Relaxed structures: P-3m1 TiS2(0001) on P63/mmc Sc2O2S(0001)

1 cell of TiS2(0001) on 1 of Sc2O2S(0001), with [1-210] along [11-20]; the film is strained by +3.4% and +3.4% in the plane and −2.2% along its normal. The learned potential PET-MAD placed the film on the substrate, for up to three pairs of terminations. DFT then relaxed up to 6 Å on each side of the interface, with the rest of the substrate held and the rest of the film rigid, and the same atoms of each slab alone.

The interface (6 O, 11 S, 6 Sc and 4 Ti atoms), relaxed in r2SCAN+rVV10:
27
Lattice="3.5274 0 0 -1.7637 3.0548 0 0 0 53.76" pbc="T T F"
O -0.003 2.038 7.305
Sc 1.759 1.018 7.882
S 1.76 3.054 9.665
Sc 1.76 1.016 11.453
O -0.004 2.036 11.969
O 1.764 1.018 13.6
Sc 0 2.036 14.123
S 0 0 15.916
Sc 0 2.036 17.708
O 1.764 1.018 18.232
O 0 2.037 19.85
Sc 1.766 1.017 20.374
S 3.52 0.004 22.159
Sc 1.77 1.016 23.976
O 0.003 2.035 24.475
S 1.764 1.008 26.965
Ti 1.766 3.043 28.341
S -0.006 2.029 29.685
S 1.766 1.005 32.59
Ti 1.767 3.041 33.948
S 0.003 2.023 35.305
S 1.766 1.005 38.189
Ti 1.767 3.041 39.547
S 0.003 2.023 40.904
S 1.765 1.003 43.783
Ti 1.773 3.03 45.136
S 0.003 2.02 46.491

The strained slab of P-3m1 TiS2(0001) alone (8 S and 4 Ti atoms), relaxed in r2SCAN+rVV10:
12
Lattice="3.5274 0 0 -1.7637 3.0548 0 0 0 33.6" pbc="T T F"
S 1.766 0.998 7.052
Ti 1.767 3.018 8.407
S 0.003 2.017 9.763
S 1.772 0.999 12.648
Ti 1.773 3.035 14.005
S 0.009 2.018 15.363
S 1.772 0.999 18.247
Ti 1.773 3.035 19.604
S 0.009 2.018 20.962
S 1.771 0.998 23.84
Ti 1.779 3.024 25.193
S 0.009 2.015 26.548
